Relaxed structures: R-3m PdCoO2(0001) on P63/mmc Sc2O2S(0001)

12 cells of PdCoO2(0001) on 7 of Sc2O2S(0001), with [1-100] along [5-4-10]; the film is strained by −4.4% and −4.4% in the plane and +2.0% along its normal. The learned potential PET-MAD placed the film on the substrate, for up to three pairs of terminations. DFT then relaxed up to 6 Å on each side of the interface, with the rest of the substrate held and the rest of the film rigid, and the same atoms of each slab alone.

The interface (24 Co, 90 O, 24 Pd, 21 S and 42 Sc atoms), relaxed in r2SCAN+rVV10:
201
Lattice="-1.7637 9.1644 0 -7.0548 -6.1096 0 0 0 43.2" pbc="T T F"
O -7.058 -4.072 6.994
O -5.294 -1.017 6.994
O -1.766 -1.017 6.994
O -7.057 2.038 6.994
O -3.53 2.038 6.994
O -5.294 5.092 6.994
O -1.766 5.092 6.994
Sc -7.059 -2.037 7.571
Sc -3.532 -2.037 7.571
Sc -5.295 1.018 7.571
Sc -1.768 1.018 7.571
Sc -7.059 4.072 7.571
Sc -3.532 4.073 7.571
Sc -1.768 7.127 7.571
S -5.295 -3.056 9.354
S -7.059 -0.001 9.354
S -3.531 -0.001 9.354
S -0.004 -0.001 9.354
S -5.295 3.054 9.354
S -1.768 3.054 9.354
S -3.531 6.109 9.354
Sc -7.058 -2.038 11.143
Sc -3.531 -2.038 11.143
Sc -5.294 1.017 11.143
Sc -1.767 1.016 11.143
Sc -7.058 4.071 11.143
Sc -3.531 4.071 11.143
Sc -1.767 7.126 11.143
O -7.059 -4.073 11.658
O -5.295 -1.019 11.658
O -1.768 -1.019 11.658
O -7.059 2.036 11.658
O -3.531 2.036 11.658
O -5.295 5.091 11.658
O -1.768 5.091 11.658
O -7.055 -2.036 13.289
O -3.527 -2.037 13.289
O -5.291 1.018 13.289
O -1.764 1.018 13.289
O -7.055 4.073 13.289
O -3.527 4.073 13.289
O -1.764 7.128 13.289
Sc -7.055 -4.073 13.812
Sc -5.291 -1.018 13.812
Sc -1.764 -1.018 13.812
Sc -7.055 2.037 13.812
Sc -3.527 2.037 13.812
Sc -5.291 5.091 13.812
Sc -1.764 5.091 13.812
S -5.291 -3.055 15.605
S -7.055 0 15.605
S -3.527 0 15.605
S 0 0 15.605
S -5.291 3.055 15.605
S -1.764 3.055 15.605
S -3.527 6.11 15.605
Sc -7.055 -4.073 17.397
Sc -5.291 -1.018 17.397
Sc -1.764 -1.018 17.397
Sc -7.055 2.037 17.397
Sc -3.527 2.037 17.397
Sc -5.291 5.091 17.397
Sc -1.764 5.091 17.397
O -7.055 -2.036 17.921
O -3.527 -2.037 17.921
O -5.291 1.018 17.921
O -1.764 1.018 17.921
O -7.055 4.073 17.921
O -3.527 4.073 17.921
O -1.764 7.128 17.921
O -1.751 -1.025 19.548
O -7.067 2.029 19.548
O -3.527 2.037 19.519
O -1.764 5.106 19.548
O -7.04 -4.074 19.553
O -5.299 -1.031 19.553
O -5.298 5.104 19.553
Sc -5.285 1.017 20.048
Sc -1.766 1.024 20.048
Sc -3.531 4.068 20.048
Sc -7.058 -2.04 20.076
Sc -3.528 -2.033 20.077
Sc -7.05 4.071 20.076
Sc -1.764 7.128 20.07
S -3.507 -0.004 21.788
S -5.304 3.037 21.788
S -1.77 3.074 21.788
S -7.064 -0.022 21.9
S -8.795 3.057 21.898
S -3.54 6.128 21.899
S -5.29 -3.056 21.957
Sc -5.228 1.015 23.524
Sc -1.794 1.074 23.521
Sc -3.557 4.016 23.524
Sc -7.014 -1.951 23.75
Sc -7.144 4.061 23.744
Sc -1.765 7.127 23.734
Sc -3.468 -2.117 23.752
O -7.276 -3.94 24.213
O -5.064 -0.898 24.21
O -1.785 -0.826 24.198
O -6.881 1.964 24.202
O -3.528 2.034 24.159
O -5.296 4.824 24.207
O -1.915 4.979 24.2
Pd -5.293 -3.069 26.183
Pd -7.038 -0.989 26.174
Pd -4.527 -0.555 26.214
Pd -1.805 -0.147 26.195
Pd -6.281 1.631 26.198
Pd -3.528 2.033 26.216
Pd -0.801 2.458 26.215
Pd -7.971 3.557 26.176
Pd -5.257 4.182 26.213
Pd -2.497 4.632 26.194
Pd -4.396 6.591 26.173
Pd -1.767 7.131 26.203
O -4.399 -0.52 28.25
O -3.525 2.031 28.225
O -0.881 2.549 28.249
O -5.295 4.064 28.249
O -5.288 -3.062 28.323
O -7.048 -1.02 28.336
O -1.756 -0.005 28.252
O -6.173 1.517 28.251
O -7.938 3.56 28.336
O -2.645 4.585 28.251
O -4.405 6.609 28.34
O -1.762 7.123 28.368
Co -6.467 -4.08 29.305
Co -5.582 -1.531 29.304
Co -2.934 -1.023 29.295
Co -7.34 0.507 29.324
Co -4.694 1.013 29.266
Co -2.059 1.528 29.267
Co -6.464 3.046 29.293
Co -3.821 3.553 29.266
Co -1.176 4.071 29.292
Co -5.58 5.593 29.306
Co -2.937 6.098 29.326
Co -2.061 8.653 29.324
O -6.765 -2.542 30.317
O -4.103 -2.042 30.318
O -5.847 0.005 30.314
O -3.23 0.519 30.295
O -0.61 1.033 30.314
O -7.637 2.045 30.328
O -4.983 2.533 30.294
O -2.362 3.045 30.294
O -6.764 4.566 30.317
O -4.118 5.054 30.316
O -1.456 5.586 30.328
O -3.244 7.628 30.329
Pd -6.755 -2.549 32.318
Pd -4.11 -2.039 32.318
Pd -5.873 -0.003 32.318
Pd -3.228 0.506 32.318
Pd -0.582 1.016 32.318
Pd -7.637 2.034 32.318
Pd -4.992 2.543 32.318
Pd -2.346 3.052 32.318
Pd -6.755 4.579 32.318
Pd -4.11 5.088 32.318
Pd -1.464 5.598 32.318
Pd -3.228 7.634 32.318
O -6.751 -2.542 34.285
O -4.106 -2.033 34.285
O -5.87 0.003 34.285
O -3.224 0.512 34.285
O -0.579 1.021 34.285
O -7.633 2.04 34.285
O -4.988 2.549 34.285
O -2.342 3.058 34.285
O -6.751 4.585 34.285
O -4.106 5.095 34.285
O -1.46 5.604 34.285
O -3.224 7.64 34.285
Co -5.283 -3.053 35.329
Co -7.046 -1.016 35.329
Co -4.401 -0.507 35.329
Co -1.755 0.002 35.329
Co -6.164 1.53 35.329
Co -3.519 2.039 35.329
Co -0.873 2.548 35.329
Co -7.928 3.566 35.329
Co -5.283 4.075 35.329
Co -2.637 4.584 35.329
Co -4.401 6.621 35.329
Co -1.755 7.13 35.329
O -6.458 -4.07 36.255
O -5.576 -1.524 36.255
O -2.931 -1.015 36.255
O -7.34 0.513 36.255
O -4.695 1.022 36.255
O -2.049 1.531 36.255
O -6.458 3.058 36.255
O -3.813 3.567 36.255
O -1.167 4.077 36.255
O -5.576 5.604 36.255
O -2.931 6.113 36.255
O -2.049 8.659 36.255

The strained slab of R-3m PdCoO2(0001) alone (24 Co, 48 O and 24 Pd atoms), relaxed in r2SCAN+rVV10:
96
Lattice="-1.7637 9.1644 0 -7.0548 -6.1096 0 0 0 24" pbc="T T F"
Pd -5.299 -3.058 6.968
Pd -7.062 -1.021 6.968
Pd -4.417 -0.512 6.968
Pd -1.771 -0.003 6.968
Pd -6.18 1.525 6.968
Pd -3.535 2.034 6.968
Pd -0.889 2.543 6.968
Pd -7.944 3.561 6.968
Pd -5.299 4.07 6.968
Pd -2.653 4.579 6.968
Pd -4.417 6.616 6.968
Pd -1.771 7.125 6.968
O -5.289 -3.067 9.055
O -7.053 -1.03 9.055
O -4.407 -0.521 9.055
O -1.762 -0.012 9.055
O -6.171 1.516 9.055
O -3.525 2.025 9.055
O -0.88 2.534 9.055
O -7.934 3.552 9.055
O -5.289 4.061 9.055
O -2.643 4.57 9.055
O -4.407 6.607 9.055
O -1.761 7.116 9.055
Co -6.465 -4.085 10.065
Co -5.583 -1.539 10.065
Co -2.938 -1.03 10.065
Co -7.347 0.497 10.065
Co -4.701 1.006 10.065
Co -2.056 1.515 10.065
Co -6.465 3.043 10.065
Co -3.819 3.552 10.065
Co -1.174 4.061 10.065
Co -5.583 5.588 10.064
Co -2.937 6.098 10.065
Co -2.056 8.643 10.065
O -6.759 -2.557 11.083
O -4.114 -2.049 11.084
O -5.878 -0.012 11.083
O -3.232 0.498 11.083
O -0.587 1.007 11.083
O -7.641 2.025 11.083
O -4.996 2.534 11.083
O -2.35 3.043 11.083
O -6.759 4.571 11.083
O -4.114 5.08 11.084
O -1.468 5.589 11.083
O -3.232 7.625 11.083
Pd -6.757 -2.555 13.092
Pd -4.111 -2.046 13.092
Pd -5.875 -0.009 13.092
Pd -3.229 0.5 13.092
Pd -0.584 1.009 13.092
Pd -7.639 2.027 13.092
Pd -4.993 2.536 13.092
Pd -2.348 3.045 13.092
Pd -6.757 4.573 13.092
Pd -4.111 5.082 13.092
Pd -1.466 5.591 13.092
Pd -3.229 7.628 13.092
O -6.753 -2.549 15.059
O -4.107 -2.04 15.059
O -5.871 -0.004 15.059
O -3.226 0.506 15.059
O -0.58 1.015 15.059
O -7.635 2.033 15.059
O -4.989 2.542 15.059
O -2.344 3.051 15.059
O -6.753 4.579 15.059
O -4.107 5.088 15.059
O -1.462 5.597 15.059
O -3.226 7.633 15.059
Co -5.284 -3.059 16.103
Co -7.048 -1.023 16.103
Co -4.402 -0.514 16.103
Co -1.757 -0.004 16.103
Co -6.166 1.523 16.103
Co -3.52 2.032 16.103
Co -0.875 2.541 16.103
Co -7.93 3.56 16.103
Co -5.284 4.069 16.103
Co -2.639 4.578 16.103
Co -4.402 6.614 16.103
Co -1.757 7.123 16.103
O -6.46 -4.076 17.03
O -5.578 -1.531 17.03
O -2.932 -1.021 17.03
O -7.342 0.506 17.03
O -4.696 1.015 17.03
O -2.051 1.524 17.03
O -6.46 3.052 17.03
O -3.814 3.561 17.03
O -1.169 4.07 17.03
O -5.578 5.597 17.03
O -2.932 6.106 17.03
O -2.051 8.652 17.03

The interface (24 Co, 90 O, 24 Pd, 21 S and 42 Sc atoms), relaxed in r2SCAN+rVV10:
201
Lattice="-1.7637 9.1644 0 -7.0548 -6.1096 0 0 0 43.2" pbc="T T F"
O -7.058 -4.072 6.904
O -5.294 -1.017 6.904
O -1.766 -1.017 6.904
O -7.057 2.038 6.904
O -3.53 2.038 6.904
O -5.294 5.092 6.904
O -1.766 5.092 6.904
Sc -7.059 -2.037 7.48
Sc -3.532 -2.037 7.48
Sc -5.295 1.018 7.48
Sc -1.768 1.018 7.48
Sc -7.059 4.072 7.48
Sc -3.532 4.073 7.48
Sc -1.768 7.127 7.48
S -5.295 -3.056 9.263
S -7.059 -0.001 9.263
S -3.531 -0.001 9.263
S -0.004 -0.001 9.263
S -5.295 3.054 9.263
S -1.768 3.054 9.263
S -3.531 6.109 9.263
Sc -7.058 -2.038 11.052
Sc -3.531 -2.038 11.052
Sc -5.294 1.017 11.052
Sc -1.767 1.016 11.052
Sc -7.058 4.071 11.052
Sc -3.531 4.071 11.052
Sc -1.767 7.126 11.052
O -7.059 -4.073 11.567
O -5.295 -1.019 11.567
O -1.768 -1.019 11.567
O -7.059 2.036 11.567
O -3.531 2.036 11.567
O -5.295 5.091 11.567
O -1.768 5.091 11.567
O -7.055 -2.036 13.198
O -3.527 -2.037 13.198
O -5.291 1.018 13.198
O -1.764 1.018 13.198
O -7.055 4.073 13.198
O -3.527 4.073 13.198
O -1.764 7.128 13.198
Sc -7.055 -4.073 13.721
Sc -5.291 -1.018 13.721
Sc -1.764 -1.018 13.721
Sc -7.055 2.037 13.721
Sc -3.527 2.037 13.721
Sc -5.291 5.091 13.721
Sc -1.764 5.091 13.721
S -5.291 -3.055 15.514
S -7.055 0 15.514
S -3.527 0 15.514
S 0 0 15.514
S -5.291 3.055 15.514
S -1.764 3.055 15.514
S -3.527 6.11 15.514
Sc -7.055 -4.073 17.307
Sc -5.291 -1.018 17.307
Sc -1.764 -1.018 17.307
Sc -7.055 2.037 17.307
Sc -3.527 2.037 17.307
Sc -5.291 5.091 17.307
Sc -1.764 5.091 17.307
O -7.055 -2.036 17.83
O -3.527 -2.037 17.83
O -5.291 1.018 17.83
O -1.764 1.018 17.83
O -7.055 4.073 17.83
O -3.527 4.073 17.83
O -1.764 7.128 17.83
O -7.052 -4.073 19.446
O -1.762 -1.021 19.448
O -3.527 2.036 19.446
O -1.764 5.09 19.45
O -5.287 -1.02 19.451
O -7.053 2.039 19.452
O -5.29 5.091 19.453
Sc -7.053 -2.032 19.979
Sc -3.53 -2.036 19.984
Sc -5.295 1.024 19.981
Sc -1.766 1.021 19.965
Sc -7.058 4.079 19.984
Sc -3.532 4.077 19.981
Sc -1.767 7.129 19.981
S -5.276 -3.082 21.78
S -7.036 -0.022 21.757
S -3.509 -0.024 21.757
S -8.799 3.04 21.757
S -5.261 3.035 21.773
S -1.745 3.042 21.751
S -3.509 6.097 21.775
Sc -1.774 1.032 23.532
Sc -7.044 -1.993 23.734
Sc -5.327 1.043 23.741
Sc -3.534 4.095 23.731
Sc -1.761 7.117 23.741
Sc -3.542 -2.008 23.826
Sc -7.069 4.08 23.778
O -7.076 -4.069 24.005
O -5.302 -0.985 23.971
O -1.769 -0.989 24.001
O -7.072 2.036 23.968
O -3.515 2.047 23.993
O -5.296 5.102 23.981
O -1.755 5.099 23.968
O -6.759 -1.533 26.097
O -5.772 1.053 26.085
O -1.449 6.717 26.088
O -4.969 -3.534 26.159
O -4.01 -1.013 26.156
O -7.59 3.173 26.161
O -4.919 3.603 26.16
O -2.356 4.086 26.186
O -4.077 6.179 26.152
O -1.418 -0.431 26.3
O -3.158 1.555 26.304
O -0.564 2.073 26.317
Co -5.257 -1.998 27.122
Co -7.009 0.046 27.079
Co -6.111 2.584 27.118
Co -5.243 5.136 27.137
Co -2.601 5.662 27.122
Co -6.118 -4.524 27.193
Co -2.589 -1.491 27.187
Co -4.363 0.523 27.152
Co -1.715 1.063 27.25
Co -3.491 3.096 27.194
Co -0.859 3.627 27.168
Co -1.688 8.207 27.154
O -5.569 -0.478 28.147
O -7.271 1.555 28.146
O -6.428 -2.978 28.194
O -3.795 -2.508 28.177
O -2.915 0.022 28.233
O -0.213 0.545 28.235
O -4.677 2.05 28.185
O -2.018 2.618 28.241
O -6.397 4.101 28.178
O -3.771 4.652 28.18
O -1.127 5.176 28.153
O -2.858 7.173 28.186
Pd -6.418 -3.002 30.178
Pd -3.776 -2.505 30.17
Pd -5.542 -0.469 30.158
Pd -2.893 0.037 30.197
Pd -0.232 0.552 30.198
Pd -7.288 1.567 30.158
Pd -4.657 2.071 30.174
Pd -2.009 2.597 30.201
Pd -6.407 4.112 30.171
Pd -3.77 4.633 30.172
Pd -1.125 5.147 30.161
Pd -2.878 7.173 30.175
O -6.412 -3.012 32.184
O -3.767 -2.503 32.184
O -5.53 -0.466 32.184
O -2.885 0.043 32.184
O -0.239 0.552 32.184
O -7.294 1.57 32.184
O -4.648 2.08 32.184
O -2.003 2.589 32.184
O -6.412 4.116 32.184
O -3.766 4.625 32.184
O -1.121 5.134 32.184
O -2.885 7.171 32.184
Co -4.943 -3.521 33.203
Co -6.707 -1.485 33.203
Co -4.061 -0.976 33.203
Co -1.415 -0.466 33.203
Co -5.825 1.061 33.203
Co -3.179 1.57 33.203
Co -0.534 2.079 33.203
Co -7.588 3.097 33.203
Co -4.943 3.607 33.203
Co -2.297 4.116 33.203
Co -4.061 6.152 33.203
Co -1.415 6.661 33.203
O -6.118 -4.538 34.197
O -5.236 -1.993 34.197
O -2.591 -1.484 34.197
O -7 0.044 34.197
O -4.354 0.553 34.197
O -1.709 1.062 34.197
O -6.118 2.59 34.197
O -3.472 3.099 34.197
O -0.827 3.608 34.197
O -5.236 5.135 34.197
O -2.59 5.644 34.197
O -1.709 8.19 34.197
Pd -6.103 -4.526 36.316
Pd -5.221 -1.98 36.316
Pd -2.575 -1.471 36.316
Pd -6.984 0.056 36.316
Pd -4.339 0.565 36.316
Pd -1.693 1.075 36.316
Pd -6.103 2.602 36.316
Pd -3.457 3.111 36.316
Pd -0.811 3.62 36.316
Pd -5.221 5.148 36.316
Pd -2.575 5.657 36.316
Pd -1.693 8.202 36.316

The strained slab of R-3m PdCoO2(0001) alone (24 Co, 48 O and 24 Pd atoms), relaxed in r2SCAN+rVV10:
96
Lattice="-1.7637 9.1644 0 -7.0548 -6.1096 0 0 0 24" pbc="T T F"
O -4.946 -3.517 6.928
O -6.709 -1.48 6.927
O -4.064 -0.971 6.927
O -1.418 -0.462 6.928
O -5.827 1.066 6.927
O -3.182 1.575 6.928
O -0.536 2.084 6.927
O -7.591 3.102 6.927
O -4.946 3.611 6.927
O -2.3 4.121 6.927
O -4.063 6.157 6.927
O -1.418 6.666 6.927
Co -6.121 -4.535 7.861
Co -5.239 -1.989 7.861
Co -2.594 -1.48 7.861
Co -7.003 0.047 7.861
Co -4.357 0.556 7.861
Co -1.712 1.066 7.861
Co -6.121 2.593 7.861
Co -3.476 3.102 7.861
Co -0.83 3.611 7.861
Co -5.239 5.139 7.861
Co -2.594 5.648 7.861
Co -1.712 8.193 7.86
O -6.415 -3.007 8.912
O -3.77 -2.498 8.912
O -5.534 -0.462 8.912
O -2.887 0.047 8.912
O -0.243 0.556 8.912
O -7.297 1.575 8.912
O -4.651 2.084 8.912
O -2.006 2.593 8.912
O -6.415 4.12 8.912
O -3.77 4.629 8.912
O -1.124 5.139 8.912
O -2.888 7.176 8.912
Pd -6.415 -3.01 10.895
Pd -3.769 -2.501 10.895
Pd -5.533 -0.464 10.895
Pd -2.887 0.045 10.895
Pd -0.242 0.554 10.895
Pd -7.297 1.572 10.895
Pd -4.651 2.081 10.895
Pd -2.005 2.59 10.895
Pd -6.415 4.118 10.895
Pd -3.769 4.627 10.895
Pd -1.124 5.136 10.895
Pd -2.887 7.172 10.895
O -6.415 -3.011 12.901
O -3.769 -2.502 12.901
O -5.533 -0.465 12.901
O -2.888 0.044 12.901
O -0.242 0.553 12.901
O -7.297 1.571 12.901
O -4.651 2.08 12.901
O -2.006 2.589 12.901
O -6.415 4.117 12.901
O -3.769 4.626 12.901
O -1.124 5.135 12.901
O -2.888 7.172 12.901
Co -4.946 -3.521 13.92
Co -6.71 -1.484 13.92
Co -4.064 -0.975 13.92
Co -1.418 -0.466 13.92
Co -5.828 1.061 13.92
Co -3.182 1.571 13.92
Co -0.537 2.08 13.92
Co -7.591 3.098 13.92
Co -4.946 3.607 13.92
Co -2.3 4.116 13.92
Co -4.064 6.153 13.92
Co -1.418 6.662 13.92
O -6.121 -4.538 14.915
O -5.239 -1.992 14.915
O -2.593 -1.483 14.915
O -7.003 0.044 14.915
O -4.357 0.554 14.915
O -1.712 1.063 14.915
O -6.121 2.59 14.915
O -3.475 3.099 14.915
O -0.83 3.608 14.915
O -5.239 5.136 14.915
O -2.593 5.645 14.915
O -1.712 8.191 14.915
Pd -6.106 -4.525 17.034
Pd -5.224 -1.98 17.034
Pd -2.578 -1.471 17.034
Pd -6.987 0.057 17.034
Pd -4.342 0.566 17.034
Pd -1.696 1.075 17.034
Pd -6.106 2.603 17.034
Pd -3.46 3.112 17.034
Pd -0.814 3.621 17.034
Pd -5.224 5.148 17.034
Pd -2.578 5.657 17.034
Pd -1.696 8.203 17.034
